Relaxed structures from a DFT study of these cases:
- an inhibitor layer of butylphosphonic acid (bound by BuPO3H2 → BuPO3H2*) on TiN(111), with a full layer of O in the places of the next N, and H on one O in three
- a full inhibitor layer of butylphosphonic acid (bound by BuPO3H2 → BuPO3H2*) on TiN(111), with a full layer of O in the places of the next N, and H on one O in three

They can include metastable forms and reference structures, such as a clean host or a free molecule. Learned potentials proposed many of the starting structures, and made any amorphous part.

A slab (H7N63O42Ti84), relaxed in r2SCAN+rVV10 with the first 84 atoms held:
196
Lattice="13.6884 0 0 -6.8442 11.8545 0 0 0 32.5" pbc="T T F"
O 4.563 0 6
O 1.629 0.565 6
O 12.385 1.129 6
O 9.452 1.694 6
O 6.518 2.258 6
O 3.585 2.823 6
O 0.652 3.387 6
O -2.281 3.952 6
O 8.474 4.516 6
O 5.541 5.081 6
O 2.607 5.645 6
O -0.326 6.21 6
O -3.259 6.774 6
O 7.496 7.339 6
O 4.563 7.903 6
O 1.63 8.467 6
O -1.304 9.032 6
O -4.237 9.597 6
O 6.518 10.161 6
O 3.585 10.726 6
O 0.652 11.29 6
Ti 9.126 0 6.95
Ti 6.192 0.565 6.95
Ti 3.259 1.129 6.95
Ti 0.326 1.694 6.95
Ti 11.081 2.258 6.95
Ti 8.148 2.823 6.95
Ti 5.215 3.387 6.95
Ti 2.281 3.952 6.95
Ti -0.652 4.516 6.95
Ti 10.103 5.081 6.95
Ti 7.17 5.645 6.95
Ti 4.237 6.21 6.95
Ti 1.304 6.774 6.95
Ti -1.63 7.339 6.95
Ti -4.563 7.903 6.95
Ti 6.192 8.467 6.95
Ti 3.259 9.032 6.95
Ti 0.326 9.597 6.95
Ti -2.607 10.161 6.95
Ti -5.541 10.726 6.95
Ti 5.215 11.29 6.95
N 0 0 8.17
N 10.755 0.565 8.17
N 7.822 1.129 8.17
N 4.889 1.694 8.17
N 1.956 2.258 8.17
N -0.978 2.823 8.17
N 9.777 3.387 8.17
N 6.844 3.952 8.17
N 3.911 4.516 8.17
N 0.978 5.081 8.17
N -1.956 5.645 8.17
N 8.8 6.21 8.17
N 5.866 6.774 8.17
N 2.933 7.339 8.17
N 0 7.903 8.17
N -2.933 8.467 8.17
N 7.822 9.032 8.17
N 4.889 9.597 8.17
N 1.956 10.161 8.17
N -0.978 10.726 8.17
N -3.911 11.29 8.17
Ti 4.563 0 9.389
Ti 1.629 0.565 9.389
Ti 12.385 1.129 9.389
Ti 9.452 1.694 9.389
Ti 6.518 2.258 9.389
Ti 3.585 2.823 9.389
Ti 0.652 3.387 9.389
Ti -2.281 3.952 9.389
Ti 8.474 4.516 9.389
Ti 5.541 5.081 9.389
Ti 2.607 5.645 9.389
Ti -0.326 6.21 9.389
Ti -3.259 6.774 9.389
Ti 7.496 7.339 9.389
Ti 4.563 7.903 9.389
Ti 1.63 8.467 9.389
Ti -1.304 9.032 9.389
Ti -4.237 9.597 9.389
Ti 6.518 10.161 9.389
Ti 3.585 10.726 9.389
Ti 0.652 11.29 9.389
N 9.124 0.001 10.612
N 6.2 0.565 10.613
N 3.262 1.125 10.612
N 0.325 1.694 10.613
N 11.088 2.258 10.613
N 8.15 2.818 10.612
N 5.214 3.388 10.612
N 2.289 3.951 10.613
N -0.65 4.512 10.612
N 10.102 5.082 10.612
N 7.177 5.645 10.612
N 4.239 6.205 10.612
N 1.303 6.776 10.611
N -1.622 7.339 10.612
N -4.561 7.899 10.612
N 6.191 8.469 10.613
N 3.266 9.033 10.613
N 0.327 9.591 10.612
N -2.609 10.163 10.613
N -5.534 10.726 10.612
N 5.217 11.286 10.612
Ti 10.759 0.563 11.834
Ti 4.894 1.69 11.834
Ti 1.96 2.256 11.834
Ti 9.783 3.384 11.833
Ti 6.849 3.95 11.834
Ti 0.984 5.078 11.833
Ti -1.951 5.643 11.833
Ti 5.873 6.77 11.834
Ti 2.938 7.337 11.833
Ti -2.926 8.463 11.832
Ti 7.826 9.03 11.833
Ti 1.961 10.157 11.833
Ti -0.975 10.724 11.834
Ti -6.838 11.851 11.833
Ti 7.828 1.128 11.851
Ti -0.972 2.822 11.851
Ti 3.916 4.515 11.851
Ti 8.805 6.209 11.851
Ti 0.005 7.901 11.851
Ti 4.894 9.596 11.852
Ti -3.906 11.289 11.852
N 1.641 0.554 13.069
N 12.391 1.139 13.067
N 9.445 1.688 13.068
N 6.532 2.247 13.068
N 3.591 2.832 13.068
N 0.645 3.383 13.066
N -2.269 3.941 13.066
N 8.48 4.526 13.068
N 5.533 5.075 13.067
N 2.621 5.635 13.067
N -0.32 6.217 13.069
N -3.267 6.769 13.067
N 7.509 7.328 13.068
N 4.569 7.913 13.068
N 1.622 8.461 13.067
N -1.29 9.021 13.067
N -4.23 9.606 13.067
N 6.511 10.155 13.067
N 3.596 10.714 13.067
N 0.658 11.3 13.068
N -2.29 11.849 13.067
Ti 0.392 1.641 14.247
Ti 5.28 3.332 14.247
Ti -0.633 4.592 14.249
Ti 10.169 5.027 14.247
Ti 4.256 6.287 14.25
Ti 1.369 6.719 14.247
Ti -4.544 7.981 14.25
Ti 6.258 8.412 14.248
Ti 0.345 9.674 14.249
Ti -2.54 10.106 14.247
Ti 5.232 11.368 14.248
Ti 2.348 11.801 14.248
Ti 6.116 0.536 14.252
Ti 3.278 1.206 14.251
Ti 11.006 2.231 14.251
Ti 8.167 2.9 14.25
Ti 2.206 3.924 14.251
Ti 7.095 5.617 14.252
Ti -1.705 7.309 14.252
Ti 3.183 9.003 14.252
Ti -5.617 10.698 14.252
O 10.762 0.562 15.269
O 4.896 1.69 15.269
O 1.962 2.255 15.269
O 9.785 3.385 15.269
O 6.851 3.948 15.269
O 0.985 5.078 15.268
O -1.949 5.641 15.268
O 5.874 6.772 15.269
O 2.94 7.335 15.269
O -2.926 8.465 15.268
O 7.829 9.029 15.269
O 1.963 10.158 15.268
O -0.971 10.722 15.269
O -6.837 11.852 15.268
O 7.827 1.125 15.381
O -0.972 2.821 15.382
O 3.917 4.512 15.381
O 8.805 6.206 15.381
O 0.005 7.9 15.381
O 4.893 9.592 15.38
O -3.905 11.286 15.381
H 7.828 1.122 16.344
H -0.971 2.819 16.344
H 3.918 4.51 16.343
H 8.809 6.202 16.343
H 0.007 7.898 16.343
H 4.896 9.59 16.342
H -3.901 11.281 16.344

A slab (C28H84N63O63P7Ti84), relaxed in r2SCAN+rVV10 with the first 84 atoms held:
329
Lattice="13.6884 0 0 -6.8442 11.8545 0 0 0 32.5" pbc="T T F"
O 4.563 0 6
O 1.629 0.565 6
O 12.385 1.129 6
O 9.452 1.694 6
O 6.518 2.258 6
O 3.585 2.823 6
O 0.652 3.387 6
O -2.281 3.952 6
O 8.474 4.516 6
O 5.541 5.081 6
O 2.607 5.645 6
O -0.326 6.21 6
O -3.259 6.774 6
O 7.496 7.339 6
O 4.563 7.903 6
O 1.63 8.467 6
O -1.304 9.032 6
O -4.237 9.597 6
O 6.518 10.161 6
O 3.585 10.726 6
O 0.652 11.29 6
Ti 9.126 0 6.95
Ti 6.192 0.565 6.95
Ti 3.259 1.129 6.95
Ti 0.326 1.694 6.95
Ti 11.081 2.258 6.95
Ti 8.148 2.823 6.95
Ti 5.215 3.387 6.95
Ti 2.281 3.952 6.95
Ti -0.652 4.516 6.95
Ti 10.103 5.081 6.95
Ti 7.17 5.645 6.95
Ti 4.237 6.21 6.95
Ti 1.304 6.774 6.95
Ti -1.63 7.339 6.95
Ti -4.563 7.903 6.95
Ti 6.192 8.467 6.95
Ti 3.259 9.032 6.95
Ti 0.326 9.597 6.95
Ti -2.607 10.161 6.95
Ti -5.541 10.726 6.95
Ti 5.215 11.29 6.95
N 0 0 8.17
N 10.755 0.565 8.17
N 7.822 1.129 8.17
N 4.889 1.694 8.17
N 1.956 2.258 8.17
N -0.978 2.823 8.17
N 9.777 3.387 8.17
N 6.844 3.952 8.17
N 3.911 4.516 8.17
N 0.978 5.081 8.17
N -1.956 5.645 8.17
N 8.8 6.21 8.17
N 5.866 6.774 8.17
N 2.933 7.339 8.17
N 0 7.903 8.17
N -2.933 8.467 8.17
N 7.822 9.032 8.17
N 4.889 9.597 8.17
N 1.956 10.161 8.17
N -0.978 10.726 8.17
N -3.911 11.29 8.17
Ti 4.563 0 9.389
Ti 1.629 0.565 9.389
Ti 12.385 1.129 9.389
Ti 9.452 1.694 9.389
Ti 6.518 2.258 9.389
Ti 3.585 2.823 9.389
Ti 0.652 3.387 9.389
Ti -2.281 3.952 9.389
Ti 8.474 4.516 9.389
Ti 5.541 5.081 9.389
Ti 2.607 5.645 9.389
Ti -0.326 6.21 9.389
Ti -3.259 6.774 9.389
Ti 7.496 7.339 9.389
Ti 4.563 7.903 9.389
Ti 1.63 8.467 9.389
Ti -1.304 9.032 9.389
Ti -4.237 9.597 9.389
Ti 6.518 10.161 9.389
Ti 3.585 10.726 9.389
Ti 0.652 11.29 9.389
N 9.128 0.002 10.618
N 6.201 0.564 10.613
N 3.262 1.126 10.612
N 0.326 1.695 10.618
N 11.088 2.258 10.616
N 8.15 2.821 10.613
N 5.216 3.385 10.613
N 2.288 3.952 10.613
N -0.649 4.512 10.612
N 10.105 5.079 10.611
N 7.173 5.645 10.612
N 4.238 6.205 10.613
N 1.302 6.773 10.61
N -1.625 7.337 10.609
N -4.558 7.898 10.609
N 6.193 8.468 10.61
N 3.263 9.032 10.611
N 0.325 9.596 10.611
N -2.606 10.162 10.615
N -5.535 10.725 10.612
N 5.216 11.288 10.612
Ti 10.768 0.568 11.847
Ti 7.829 1.131 11.847
Ti 4.896 1.686 11.844
Ti 1.964 2.26 11.839
Ti -0.969 2.829 11.847
Ti 9.783 3.382 11.844
Ti 6.849 3.954 11.841
Ti 3.925 4.515 11.848
Ti 0.985 5.068 11.841
Ti -1.953 5.643 11.833
Ti 8.804 6.205 11.839
Ti 5.868 6.766 11.838
Ti 2.936 7.334 11.831
Ti 0.002 7.905 11.847
Ti -2.925 8.46 11.833
Ti 7.832 9.023 11.83
Ti 1.956 10.157 11.827
Ti -0.973 10.733 11.847
Ti -3.907 11.29 11.848
Ti -6.835 11.852 11.834
Ti 4.888 9.592 11.85
N -0.33 6.211 13.05
N 1.643 0.553 13.065
N 12.384 1.128 13.081
N 9.456 1.689 13.07
N 6.531 2.25 13.067
N 3.584 2.832 13.066
N 0.65 3.379 13.069
N -2.268 3.932 13.073
N 8.476 4.52 13.058
N 5.534 5.077 13.068
N 2.615 5.641 13.063
N -3.26 6.775 13.063
N 7.501 7.335 13.057
N 4.566 7.904 13.057
N 1.631 8.468 13.056
N -1.296 9.024 13.058
N -4.232 9.604 13.061
N 6.509 10.167 13.058
N 3.597 10.722 13.065
N 0.657 11.29 13.073
N -2.276 11.85 13.063
Ti 3.303 1.164 14.232
Ti 0.355 1.645 14.229
Ti 8.179 2.858 14.246
Ti 5.242 3.34 14.232
Ti -0.631 4.57 14.249
Ti 10.134 5.046 14.219
Ti 7.131 5.639 14.226
Ti 4.242 6.261 14.238
Ti 1.301 6.761 14.232
Ti -4.562 7.953 14.242
Ti 6.219 8.474 14.242
Ti 3.237 9.025 14.246
Ti -2.56 10.137 14.231
Ti 2.32 11.822 14.244
Ti 6.146 0.557 14.268
Ti 11.015 2.236 14.304
Ti 2.221 3.96 14.259
Ti -1.638 7.33 14.258
Ti 0.327 9.598 14.261
Ti -5.604 10.698 14.258
Ti 5.221 11.306 14.322
O 7.834 9.021 15.248
O 10.764 0.552 15.264
O 4.895 1.698 15.275
O 1.981 2.255 15.289
O 9.778 3.401 15.269
O 6.847 3.952 15.306
O 0.976 5.088 15.261
O -1.96 5.643 15.299
O 5.877 6.78 15.31
O 2.914 7.331 15.305
O 0.004 7.895 15.305
O -2.929 8.462 15.298
O 4.889 9.579 15.3
O 1.962 10.151 15.297
O -0.966 10.722 15.309
O -6.828 11.849 15.262
O 7.836 1.138 15.352
O -0.953 2.824 15.391
O 3.917 4.522 15.38
O 8.8 6.209 15.351
O -3.913 11.28 15.364
H -4.06 11.124 16.344
H 7.964 1.067 16.4
H -0.746 2.827 16.361
H 4.047 4.578 16.368
H 8.896 6.173 16.358
H 2.319 2.103 16.593
H 6.862 3.775 16.645
H 4.613 9.186 16.62
H -2.183 5.195 16.75
H 2.522 6.902 16.672
H 6.229 7.11 16.659
H -0.033 7.613 16.682
H -2.799 8.678 16.754
H 1.813 10.099 16.855
H -0.905 10.972 16.935
O 2.529 1.953 17.637
O 2.303 6.409 17.555
O 6.492 7.456 17.616
O 4.311 8.789 17.553
O 6.912 3.614 17.712
O -2.3 4.764 17.664
O -0.092 7.347 17.703
O 8.183 0.811 17.775
O -2.657 8.877 17.755
O 1.568 10.108 17.835
O -4.544 10.613 17.799
O 0.167 2.93 17.869
O 4.605 4.714 17.94
O 9.205 6.103 17.868
O -0.747 11.181 17.902
H 4.13 2.166 18.241
H 8.604 3.541 18.341
H 0.343 4.411 18.344
P 0.764 11.379 18.282
H -5.562 11.688 18.279
P 1.037 6.59 18.408
P 5.342 8.07 18.436
P 1.197 2.013 18.464
P 5.604 3.751 18.536
P 10.132 5.097 18.507
O 0.648 0.555 18.602
H 8.959 7.553 18.556
P -3.801 9.541 18.556
H 4.487 6.108 18.715
O 4.96 2.333 18.752
O 9.405 3.753 18.871
O 0.554 5.217 18.932
O -4.754 8.409 19.082
H 6.629 9.902 19.052
O 4.616 6.959 19.254
H 1.873 8.418 19.599
C 5.99 9.221 19.622
H 4.254 10.493 19.597
H -2.46 11.084 19.691
H -2.43 6.634 19.832
H 2.254 3.525 19.89
C 1.486 7.442 19.908
H 6.634 5.253 19.985
C -3.06 10.233 20.03
C 1.716 2.59 20.078
C -2.947 5.698 20.074
C 0.795 11.256 20.066
C 6.148 4.285 20.151
H 2.33 6.886 20.329
H 6.641 8.684 20.317
C 4.89 10.005 20.343
H 0.171 10.398 20.336
H 1.826 11 20.335
H -2.182 5.002 20.432
H -2.369 9.494 20.45
H 6.193 0.951 20.492
H 7.866 1.48 20.54
H 2.446 1.88 20.483
H -0.249 3.348 20.534
H 6.926 3.599 20.498
H -0.444 8.189 20.514
H 8.789 6.423 20.643
H -4.857 11.298 20.596
H 4.159 4.917 20.725
H 6.156 11.691 20.695
C 7.198 0.655 20.813
C 0.365 7.579 20.935
H 4.247 9.319 20.909
C 0.568 2.839 21.054
C 9.644 5.927 21.113
H -0.071 6.596 21.146
C -4.098 10.663 21.068
H 10.666 0.597 21.175
C 5.021 4.413 21.175
C 5.478 11.058 21.276
H 0.161 1.885 21.408
H -4.63 9.782 21.443
H 4.675 3.415 21.464
H 9.281 4.961 21.481
H 3.912 0.437 21.848
H 1.417 4.634 21.846
C 11.247 0.06 21.93
H -3.166 7.724 21.877
H 1.338 9.163 22.02
H 6.087 10.566 22.044
H 5.752 6.206 22.085
C 1.013 3.692 22.236
C 0.865 8.199 22.236
C -3.472 11.418 22.235
C 7.224 0.442 22.323
C -3.568 6.786 22.277
C 5.459 5.198 22.404
H 3.711 11.298 22.512
H 8.231 0.13 22.622
H 11.677 0.802 22.606
H -0.287 11.465 22.579
H -0.943 4.491 22.71
H 1.653 7.561 22.652
H -2.716 10.784 22.713
H 1.576 0.633 22.806
H 1.842 3.197 22.755
H 6.357 4.737 22.83
H -2.733 6.289 22.783
H 8.182 7.605 22.784
H 5.801 1.991 22.852
H 7.484 2.522 22.868
H -1.046 9.009 22.86
C 6.82 1.685 23.102
H 3.466 5.746 23.053
C -0.117 3.979 23.213
C 2.339 -0.001 23.264
C 9.012 7.088 23.274
C -0.243 8.385 23.262
C 4.369 5.284 23.462
H -0.685 7.426 23.541
H -0.515 3.055 23.638
H 8.613 6.17 23.712
H -5.015 10.988 23.695
H 4.093 4.289 23.822
H 0.215 4.611 24.039
H 2.795 0.56 24.083
H -4.322 7.722 24.09
H 6.863 1.518 24.18
H 0.126 8.863 24.171
H 4.688 5.875 24.323
